Relaxed structures: amorphous Sc0.7Nb0.3O1.8 on 4H-SiC

The learned potential PET-MAD made the insulator by melting and quenching. DFT then relaxed each cell, the stacks only partly.

A periodic stack with two interfaces, and hydrogen caps where the channel is cut (C120H24Nb10O73Sc24Si120), relaxed in r2SCAN:
371
Lattice="9.2284 5.328 0 -9.2284 5.328 0 0 0 43.5143" pbc="T T T"
Si 0.013 0.04 0.031
Si 1.541 2.659 0.04
Si -3.054 5.321 0.002
Si -0.011 5.345 0.009
Si 3.109 5.341 0.044
Si 6.164 5.314 0.011
Si -4.614 7.973 0.002
Si 1.57 7.973 -0.001
C -3.061 1.788 0.555
C -7.676 4.443 0.565
C -4.595 4.444 0.616
C -1.528 4.447 0.646
C 4.626 4.435 0.641
C 1.55 4.459 0.588
C 7.71 4.453 0.633
C -6.151 7.099 0.63
C -3.057 7.098 0.598
C 0.021 7.111 0.616
C -0.002 1.795 0.663
C 3.103 7.108 0.654
Si -3.072 1.78 2.492
Si -0.004 1.778 2.53
Si -7.687 4.44 2.492
Si -4.611 4.44 2.507
Si -1.538 4.44 2.522
Si 1.541 4.444 2.509
Si 4.616 4.438 2.522
Si 7.694 4.441 2.516
Si -6.152 7.099 2.511
Si -3.072 7.1 2.501
Si 0.003 7.105 2.509
Si 3.083 7.105 2.528
C -1.538 0.888 3.142
C 1.538 0.888 3.142
C -6.152 3.552 3.142
C -3.076 3.552 3.142
C 0 3.552 3.142
C 3.076 3.552 3.142
C 6.152 3.552 3.142
C -4.614 6.216 3.142
C -1.538 6.216 3.142
C 1.538 6.216 3.142
C 4.614 6.216 3.142
C 0 8.88 3.142
Si -1.538 0.888 5.036
Si 1.538 0.888 5.036
Si -6.152 3.552 5.036
Si -3.076 3.552 5.036
Si 0 3.552 5.036
Si 3.076 3.552 5.036
Si 6.152 3.552 5.036
Si -4.614 6.216 5.036
Si -1.538 6.216 5.036
Si 1.538 6.216 5.036
Si 4.614 6.216 5.036
Si 0 8.88 5.036
C -3.076 1.776 5.666
C 0 1.776 5.666
C 3.076 1.776 5.666
C -7.69 4.44 5.666
C -4.614 4.44 5.666
C -1.538 4.44 5.666
C 1.538 4.44 5.666
C 4.614 4.44 5.666
C 7.69 4.44 5.666
C -3.076 7.104 5.666
C 0 7.104 5.666
C 3.076 7.104 5.666
Si -3.076 1.776 7.554
Si 0 1.776 7.554
Si 3.076 1.776 7.554
Si -7.69 4.44 7.554
Si -4.614 4.44 7.554
Si -1.538 4.44 7.554
Si 1.538 4.44 7.554
Si 4.614 4.44 7.554
Si 7.69 4.44 7.554
Si -3.076 7.104 7.554
Si 0 7.104 7.554
Si 3.076 7.104 7.554
C 0 0 8.178
C -4.614 2.664 8.178
C -1.538 2.664 8.178
C 1.538 2.664 8.178
C 4.614 2.664 8.178
C -6.152 5.328 8.178
C -3.076 5.328 8.178
C 0 5.328 8.178
C 3.076 5.328 8.178
C 6.152 5.328 8.178
C -1.538 7.992 8.178
C 1.538 7.992 8.178
Si 0 0 10.071
Si -4.614 2.664 10.071
Si -1.538 2.664 10.071
Si 1.538 2.664 10.071
Si 4.614 2.664 10.071
Si -6.152 5.328 10.071
Si -3.076 5.328 10.071
Si 0 5.328 10.071
Si 3.076 5.328 10.071
Si 6.152 5.328 10.071
Si -1.538 7.992 10.071
Si 1.538 7.992 10.071
C -3.076 1.776 10.702
C 0 1.776 10.702
C 3.076 1.776 10.702
C -7.69 4.44 10.702
C -4.614 4.44 10.702
C -1.538 4.44 10.702
C 1.538 4.44 10.702
C 4.614 4.44 10.702
C 7.69 4.44 10.702
C -3.076 7.104 10.702
C 0 7.104 10.702
C 3.076 7.104 10.702
H -3.076 1.776 11.772
H 0 1.776 11.772
H 3.076 1.776 11.772
H -7.69 4.44 11.772
H -4.614 4.44 11.772
H -1.538 4.44 11.772
H 1.538 4.44 11.772
H 4.614 4.44 11.772
H 7.69 4.44 11.772
H -3.076 7.104 11.772
H 0 7.104 11.772
H 3.076 7.104 11.772
H -3.076 1.776 15.632
H 0 1.776 15.632
H 3.076 1.776 15.632
H -7.69 4.44 15.632
H -4.614 4.44 15.632
H -1.538 4.44 15.632
H 1.538 4.44 15.632
H 4.614 4.44 15.632
H 7.69 4.44 15.632
H -3.076 7.104 15.632
H 0 7.104 15.632
H 3.076 7.104 15.632
C -3.076 1.776 16.702
C 0 1.776 16.702
C 3.076 1.776 16.702
C -7.69 4.44 16.702
C -4.614 4.44 16.702
C -1.538 4.44 16.702
C 1.538 4.44 16.702
C 4.614 4.44 16.702
C 7.69 4.44 16.702
C -3.076 7.104 16.702
C 0 7.104 16.702
C 3.076 7.104 16.702
Si 0 0 17.333
Si -4.614 2.664 17.333
Si -1.538 2.664 17.333
Si 1.538 2.664 17.333
Si 4.614 2.664 17.333
Si -6.152 5.328 17.333
Si -3.076 5.328 17.333
Si 0 5.328 17.333
Si 3.076 5.328 17.333
Si 6.152 5.328 17.333
Si -1.538 7.992 17.333
Si 1.538 7.992 17.333
C 0 0 19.227
C -4.614 2.664 19.227
C -1.538 2.664 19.227
C 1.538 2.664 19.227
C 4.614 2.664 19.227
C -6.152 5.328 19.227
C -3.076 5.328 19.227
C 0 5.328 19.227
C 3.076 5.328 19.227
C 6.152 5.328 19.227
C -1.538 7.992 19.227
C 1.538 7.992 19.227
Si -3.076 1.776 19.85
Si 0 1.776 19.85
Si 3.076 1.776 19.85
Si -7.69 4.44 19.85
Si -4.614 4.44 19.85
Si -1.538 4.44 19.85
Si 1.538 4.44 19.85
Si 4.614 4.44 19.85
Si 7.69 4.44 19.85
Si -3.076 7.104 19.85
Si 0 7.104 19.85
Si 3.076 7.104 19.85
C -3.076 1.776 21.738
C 0 1.776 21.738
C 3.076 1.776 21.738
C -7.69 4.44 21.738
C -4.614 4.44 21.738
C -1.538 4.44 21.738
C 1.538 4.44 21.738
C 4.614 4.44 21.738
C 7.69 4.44 21.738
C -3.076 7.104 21.738
C 0 7.104 21.738
C 3.076 7.104 21.738
Si -1.538 0.888 22.369
Si 1.538 0.888 22.369
Si -6.152 3.552 22.369
Si -3.076 3.552 22.369
Si 0 3.552 22.369
Si 3.076 3.552 22.369
Si 6.152 3.552 22.369
Si -4.614 6.216 22.369
Si -1.538 6.216 22.369
Si 1.538 6.216 22.369
Si 4.614 6.216 22.369
Si 0 8.88 22.369
C -1.538 0.888 24.262
C 1.538 0.888 24.262
C -6.152 3.552 24.262
C -3.076 3.552 24.262
C 0 3.552 24.262
C 3.076 3.552 24.262
C 6.152 3.552 24.262
C -4.614 6.216 24.262
C -1.538 6.216 24.262
C 1.538 6.216 24.262
C 4.614 6.216 24.262
C 0 8.88 24.262
Si 0 1.773 24.898
Si -4.613 4.435 24.866
Si -1.532 4.438 24.885
Si 1.534 4.431 24.928
Si 4.609 4.443 24.912
Si 7.687 4.439 24.908
Si -6.152 7.102 24.894
Si -3.077 7.111 24.879
Si -0.004 7.099 24.897
Si 3.068 7.101 24.898
Si 6.152 7.101 24.88
Si 1.529 9.766 24.893
C -4.613 4.42 26.744
C 6.144 7.099 26.747
C -0.014 1.769 26.778
C -1.54 4.438 26.771
C 4.593 4.447 26.824
C 7.673 4.435 26.824
C -6.15 7.082 26.769
C -3.09 7.12 26.754
C -0.021 7.089 26.776
C 3.045 7.1 26.797
C 1.509 9.759 26.792
C 1.517 4.406 26.863
Si -6.156 5.296 27.343
Si -3.08 5.344 27.289
Si -0.017 0.013 27.409
Si -1.551 2.663 27.395
Si 4.597 2.654 27.42
Si -0.027 5.322 27.447
Si 3.04 5.323 27.444
Si 6.135 5.346 27.425
Si -1.559 7.972 27.422
Si 1.494 7.981 27.43
Si 4.609 7.966 27.35
Si 1.539 2.589 27.481
O -3.082 5.402 28.936
O -1.566 2.618 29.016
O -6.094 5.126 28.974
O -4.627 7.981 29.04
O 4.632 7.958 29.007
O 1.6 2.304 29.07
O 9.177 5.34 29.105
O -0.095 5.425 29.108
O 2.988 5.455 29.103
O 6.141 5.511 29.074
O -1.54 7.909 29.075
O 1.34 7.954 29.077
Sc -4.389 4.38 29.994
Sc -1.574 1.099 30.187
Sc -1.702 6.125 30.283
Sc 1.447 6.202 30.347
Sc 4.509 6.269 30.266
Sc -0.093 8.923 30.261
Sc -7.156 6.178 30.359
Sc 4.541 2.701 30.929
O -5.166 5.821 31.181
O 2.964 7.192 31.312
O -2.676 4.463 31.388
O -0.228 7.208 31.368
O 4.727 4.643 31.536
O 6.075 6.923 31.529
O 7.78 4.548 31.633
O -7.933 4.613 31.611
O 2.579 2.418 31.657
O -2.971 7.173 31.696
O -0.219 2.019 31.812
O 1.156 4.768 31.831
Sc -1.973 2.943 32.721
Nb 1.283 3.237 32.741
Sc -3.878 5.538 32.683
Sc 2.442 8.482 32.738
Sc -1.579 8.044 32.913
Sc -0.185 0.164 32.969
Nb 5.701 5.426 33.069
O -5.101 3.951 33.306
O 7.248 6.384 33.726
O -0.333 3.705 33.927
O 5.901 3.689 33.881
O 1.24 1.225 34.092
O 2.601 3.763 34.122
O -2.744 4.251 34.132
O 4.341 6.057 34.06
O -0.213 9.138 34.052
O 1.788 7.289 34.237
O -4.664 6.401 34.441
O -1.307 6.633 34.353
Sc 4.302 2.87 35.048
Sc 2.469 5.62 34.952
Sc -4.433 4.511 35.197
Nb -1.189 4.773 35.373
Sc 0.139 7.659 35.355
O -6.527 4.355 35.587
Nb -7.567 5.958 35.795
O 0.469 5.561 35.916
O 2.657 2.113 36.398
O -2.784 5.555 36.437
O 0.079 0.212 36.624
O -1.386 3.352 36.629
O 3.548 5.354 36.655
O -4.473 3.241 36.948
O 5.149 3.087 36.964
O 1.506 7.804 37.204
O -1.086 7.998 37.224
O 6.3 5.955 37.43
Nb 2.998 8.905 37.597
O -6.704 5.29 37.84
Sc -2.863 6.908 37.848
Sc -2.67 2.657 37.889
Nb 4.751 4.829 37.909
Sc 7.951 4.833 37.94
Sc 3.225 1.909 38.389
Nb 0.159 7.341 38.691
O -4.387 6.266 39.05
O 3.623 3.735 39.089
O -1.282 6.171 39.243
O 6.349 3.986 39.287
O -0.024 8.963 39.443
O -1.058 0.801 39.502
O 4.389 6.094 39.515
O 1.625 6.538 39.543
O 3.4 8.676 39.469
O 1.674 1.532 39.551
O -0.22 3.503 39.647
O -2.912 3.851 39.555
Sc -4.617 4.832 40.537
Nb 0.258 1.829 40.58
Nb -1.406 4.578 40.578
Nb 3.128 7.073 40.692
Sc 4.665 4.212 40.778
Sc -1.488 9.733 40.838
O -1.38 2.835 41.831
O -2.988 5.176 41.84
O -5.973 5.316 41.846
O 4.481 8.024 41.824
O -0.068 0.214 41.885
O 1.395 2.603 41.938
O 4.579 2.671 41.902
O 6.158 5.191 41.88
O -0.206 5.321 41.88
O 3.259 5.44 41.874
O 1.78 7.788 41.884
O -1.44 8.091 41.883
Si -4.614 2.681 43.498
Si -1.506 2.696 43.49
Si -6.121 5.338 43.456
Si -1.512 8 43.492

A periodic stack with two interfaces, and hydrogen caps where the channel is cut (C120H24Nb10O73Sc24Si120), relaxed in r2SCAN:
371
Lattice="9.2284 5.328 0 -9.2284 5.328 0 0 0 43.6897" pbc="T T T"
Si 1.54 7.99 -0.003
Si -4.606 7.984 0.113
Si -1.528 7.968 0.089
C -0.026 1.774 0.583
C 3.058 1.769 0.627
C -7.688 4.438 0.618
C -4.624 4.421 0.562
C -1.564 4.439 0.566
C 1.526 4.421 0.62
C 4.617 4.441 0.633
C 0.015 7.073 0.608
C 3.066 7.067 0.592
C 6.143 7.082 0.613
C -1.539 9.755 0.621
C -3.071 7.088 0.669
Si -0.006 1.776 2.493
Si 3.067 1.773 2.519
Si -7.688 4.44 2.508
Si -4.614 4.434 2.489
Si -1.544 4.44 2.488
Si 1.535 4.438 2.51
Si 4.615 4.446 2.522
Si 7.69 4.441 2.514
Si -3.073 7.096 2.54
Si 0.008 7.093 2.51
Si 3.075 7.095 2.498
Si 6.151 7.099 2.503
C -1.538 0.888 3.142
C 1.538 0.888 3.142
C -6.152 3.552 3.142
C -3.076 3.552 3.142
C 0 3.552 3.142
C 3.076 3.552 3.142
C 6.152 3.552 3.142
C -4.614 6.216 3.142
C -1.538 6.216 3.142
C 1.538 6.216 3.142
C 4.614 6.216 3.142
C 0 8.88 3.142
Si -1.538 0.888 5.036
Si 1.538 0.888 5.036
Si -6.152 3.552 5.036
Si -3.076 3.552 5.036
Si 0 3.552 5.036
Si 3.076 3.552 5.036
Si 6.152 3.552 5.036
Si -4.614 6.216 5.036
Si -1.538 6.216 5.036
Si 1.538 6.216 5.036
Si 4.614 6.216 5.036
Si 0 8.88 5.036
C -3.076 1.776 5.666
C 0 1.776 5.666
C 3.076 1.776 5.666
C -7.69 4.44 5.666
C -4.614 4.44 5.666
C -1.538 4.44 5.666
C 1.538 4.44 5.666
C 4.614 4.44 5.666
C 7.69 4.44 5.666
C -3.076 7.104 5.666
C 0 7.104 5.666
C 3.076 7.104 5.666
Si -3.076 1.776 7.554
Si 0 1.776 7.554
Si 3.076 1.776 7.554
Si -7.69 4.44 7.554
Si -4.614 4.44 7.554
Si -1.538 4.44 7.554
Si 1.538 4.44 7.554
Si 4.614 4.44 7.554
Si 7.69 4.44 7.554
Si -3.076 7.104 7.554
Si 0 7.104 7.554
Si 3.076 7.104 7.554
C 0 0 8.178
C -4.614 2.664 8.178
C -1.538 2.664 8.178
C 1.538 2.664 8.178
C 4.614 2.664 8.178
C -6.152 5.328 8.178
C -3.076 5.328 8.178
C 0 5.328 8.178
C 3.076 5.328 8.178
C 6.152 5.328 8.178
C -1.538 7.992 8.178
C 1.538 7.992 8.178
Si 0 0 10.071
Si -4.614 2.664 10.071
Si -1.538 2.664 10.071
Si 1.538 2.664 10.071
Si 4.614 2.664 10.071
Si -6.152 5.328 10.071
Si -3.076 5.328 10.071
Si 0 5.328 10.071
Si 3.076 5.328 10.071
Si 6.152 5.328 10.071
Si -1.538 7.992 10.071
Si 1.538 7.992 10.071
C -3.076 1.776 10.702
C 0 1.776 10.702
C 3.076 1.776 10.702
C -7.69 4.44 10.702
C -4.614 4.44 10.702
C -1.538 4.44 10.702
C 1.538 4.44 10.702
C 4.614 4.44 10.702
C 7.69 4.44 10.702
C -3.076 7.104 10.702
C 0 7.104 10.702
C 3.076 7.104 10.702
H -3.076 1.776 11.772
H 0 1.776 11.772
H 3.076 1.776 11.772
H -7.69 4.44 11.772
H -4.614 4.44 11.772
H -1.538 4.44 11.772
H 1.538 4.44 11.772
H 4.614 4.44 11.772
H 7.69 4.44 11.772
H -3.076 7.104 11.772
H 0 7.104 11.772
H 3.076 7.104 11.772
H -3.076 1.776 15.632
H 0 1.776 15.632
H 3.076 1.776 15.632
H -7.69 4.44 15.632
H -4.614 4.44 15.632
H -1.538 4.44 15.632
H 1.538 4.44 15.632
H 4.614 4.44 15.632
H 7.69 4.44 15.632
H -3.076 7.104 15.632
H 0 7.104 15.632
H 3.076 7.104 15.632
C -3.076 1.776 16.702
C 0 1.776 16.702
C 3.076 1.776 16.702
C -7.69 4.44 16.702
C -4.614 4.44 16.702
C -1.538 4.44 16.702
C 1.538 4.44 16.702
C 4.614 4.44 16.702
C 7.69 4.44 16.702
C -3.076 7.104 16.702
C 0 7.104 16.702
C 3.076 7.104 16.702
Si 0 0 17.333
Si -4.614 2.664 17.333
Si -1.538 2.664 17.333
Si 1.538 2.664 17.333
Si 4.614 2.664 17.333
Si -6.152 5.328 17.333
Si -3.076 5.328 17.333
Si 0 5.328 17.333
Si 3.076 5.328 17.333
Si 6.152 5.328 17.333
Si -1.538 7.992 17.333
Si 1.538 7.992 17.333
C 0 0 19.227
C -4.614 2.664 19.227
C -1.538 2.664 19.227
C 1.538 2.664 19.227
C 4.614 2.664 19.227
C -6.152 5.328 19.227
C -3.076 5.328 19.227
C 0 5.328 19.227
C 3.076 5.328 19.227
C 6.152 5.328 19.227
C -1.538 7.992 19.227
C 1.538 7.992 19.227
Si -3.076 1.776 19.85
Si 0 1.776 19.85
Si 3.076 1.776 19.85
Si -7.69 4.44 19.85
Si -4.614 4.44 19.85
Si -1.538 4.44 19.85
Si 1.538 4.44 19.85
Si 4.614 4.44 19.85
Si 7.69 4.44 19.85
Si -3.076 7.104 19.85
Si 0 7.104 19.85
Si 3.076 7.104 19.85
C -3.076 1.776 21.738
C 0 1.776 21.738
C 3.076 1.776 21.738
C -7.69 4.44 21.738
C -4.614 4.44 21.738
C -1.538 4.44 21.738
C 1.538 4.44 21.738
C 4.614 4.44 21.738
C 7.69 4.44 21.738
C -3.076 7.104 21.738
C 0 7.104 21.738
C 3.076 7.104 21.738
Si -1.538 0.888 22.369
Si 1.538 0.888 22.369
Si -6.152 3.552 22.369
Si -3.076 3.552 22.369
Si 0 3.552 22.369
Si 3.076 3.552 22.369
Si 6.152 3.552 22.369
Si -4.614 6.216 22.369
Si -1.538 6.216 22.369
Si 1.538 6.216 22.369
Si 4.614 6.216 22.369
Si 0 8.88 22.369
C -1.538 0.888 24.262
C 1.538 0.888 24.262
C -6.152 3.552 24.262
C -3.076 3.552 24.262
C 0 3.552 24.262
C 3.076 3.552 24.262
C 6.152 3.552 24.262
C -4.614 6.216 24.262
C -1.538 6.216 24.262
C 1.538 6.216 24.262
C 4.614 6.216 24.262
C 0 8.88 24.262
Si -0.003 1.772 24.896
Si -7.684 4.442 24.899
Si -4.617 4.44 24.899
Si -1.535 4.438 24.887
Si 1.542 4.444 24.888
Si 4.613 4.438 24.9
Si 7.69 4.444 24.913
Si -6.15 7.102 24.901
Si -3.081 7.111 24.9
Si 0.001 7.11 24.887
Si 3.085 7.106 24.914
Si 6.152 7.102 24.907
C -3.073 1.778 26.801
C -0.001 1.772 26.771
C 3.075 1.785 26.799
C -7.667 4.45 26.799
C -1.527 4.448 26.774
C 4.614 4.442 26.796
C -4.613 4.454 26.802
C 1.553 4.461 26.772
C 7.691 4.454 26.822
C -3.087 7.128 26.793
C 0.009 7.127 26.767
C 3.103 7.12 26.834
Si 0.013 5.342 27.347
Si -1.516 2.666 27.421
Si 1.509 2.681 27.386
Si 4.598 2.681 27.448
Si -6.14 5.349 27.429
Si -3.065 5.345 27.36
Si 3.094 5.331 27.435
Si 6.142 5.326 27.428
Si -1.537 8.006 27.43
Si 1.548 8.005 27.393
Si -4.572 2.694 27.479
Si -9.212 5.334 27.451
O -1.543 2.638 29.038
O 1.487 2.712 28.992
O -3.047 5.365 29.005
O 0.037 5.442 29.008
O 4.464 2.749 29.115
O -4.412 2.817 29.132
O 3.09 5.349 29.102
O 6.001 5.334 29.09
O -6.099 5.384 29.146
O -1.546 7.898 29.053
O 1.567 7.983 29.073
O 0.146 10.565 29.058
Sc -2.8 1.698 30.147
Sc 1.584 6.245 30.077
Sc -1.492 6.272 30.067
Sc 2.789 2.023 30.176
Sc 1.422 9.74 30.276
Sc -4.412 4.638 30.376
Sc 4.73 4.337 30.501
O -5.983 3.683 31.382
O 1.416 0.974 31.464
O 2.883 3.565 31.523
O -2.773 5.579 31.514
O -3.48 3.177 31.633
O -0.026 6.302 31.643
O -1.537 1 31.663
O 5.091 6.024 31.672
O 6.02 3.511 31.839
O 0.463 8.936 31.808
O 2.501 6.395 31.885
O -5.077 6.611 31.873
O -0.352 3.604 31.958
Nb 3.981 7.501 32.3
Nb 0.027 1.572 32.547
Nb -2.025 4.059 32.677
Sc 1.556 4.685 32.889
Sc -3.12 7.076 32.898
Sc 6.905 4.839 33.08
Nb 0.237 7.721 33.16
Nb 3.18 2.133 33.301
O 1.213 2.738 33.598
O -1.499 8.157 33.634
O -0.37 0.325 33.895
O -2.061 2.709 33.921
O 3.183 4.13 34.042
O -2.192 5.309 34.067
O 3.85 7.576 34.104
O -6.596 5.967 34.196
O 1.094 6.186 34.174
O -4.41 7.669 34.283
O 1.192 8.679 34.54
O 6.038 4.8 34.924
Sc -8.095 5.35 35.339
Sc 2.322 7.249 35.51
Nb 4.35 4.071 35.615
Sc -2.117 3.815 35.751
O 2.993 5.404 36.233
O -1.772 1.993 36.499
O 1.122 1.496 36.743
O 3.907 2.645 36.686
O -6.753 4.329 36.798
O -3.607 4.51 36.915
O -0.3 9.77 36.941
O -0.64 4.306 36.997
Sc 7.062 5.499 37.044
O 5.218 4.833 37.376
O 1.144 7.237 37.418
O 4.132 7.651 37.439
Sc -0.313 2.401 37.885
Sc 2.693 1.763 37.985
Nb 1.154 9.204 37.995
Sc 0.398 5.456 38.145
Sc 3.692 5.866 38.069
Nb -4.574 3.924 38.325
O 1.59 3.477 38.405
O -1.725 1.023 38.922
O -5.093 5.71 39.011
O -7.838 5.524 39.098
O -1.19 6.067 39.524
O 2.721 8.599 39.536
O -3.246 3.491 39.624
O 1.936 5.635 39.672
O -0.088 8.778 39.686
O -0.211 3.539 39.849
O 4.638 6.023 39.911
O -3.163 8.25 39.868
O 3.288 2.898 40.05
Nb -1.462 7.742 40.303
Nb 1.605 3.844 40.446
Sc 6.435 6.881 40.502
Sc 4.781 4.235 40.897
Sc -1.659 4.443 40.911
Sc -7.781 4.58 40.892
Sc -4.804 6.448 40.858
Sc 3.032 7.101 40.893
O -1.758 2.695 41.996
O 1.49 2.732 42.025
O -0.01 5.149 41.983
O 3.059 5.125 41.994
O 6.153 5.286 42.01
O -6.162 5.424 41.994
O -3.172 5.491 41.962
O 4.579 7.795 42.005
O 1.614 8.058 42.039
O 0.04 10.607 42.049
O -1.476 7.87 42.134
O -4.53 7.971 42.182
Si -1.581 2.648 43.643
Si 0.003 5.289 43.628
Si -3.107 5.35 43.645
Si 4.609 7.945 43.628
Si 1.514 2.659 43.671
Si -6.162 5.331 43.673
Si 3.06 5.269 43.676
Si 6.163 5.312 43.668
Si -0.007 10.645 43.658
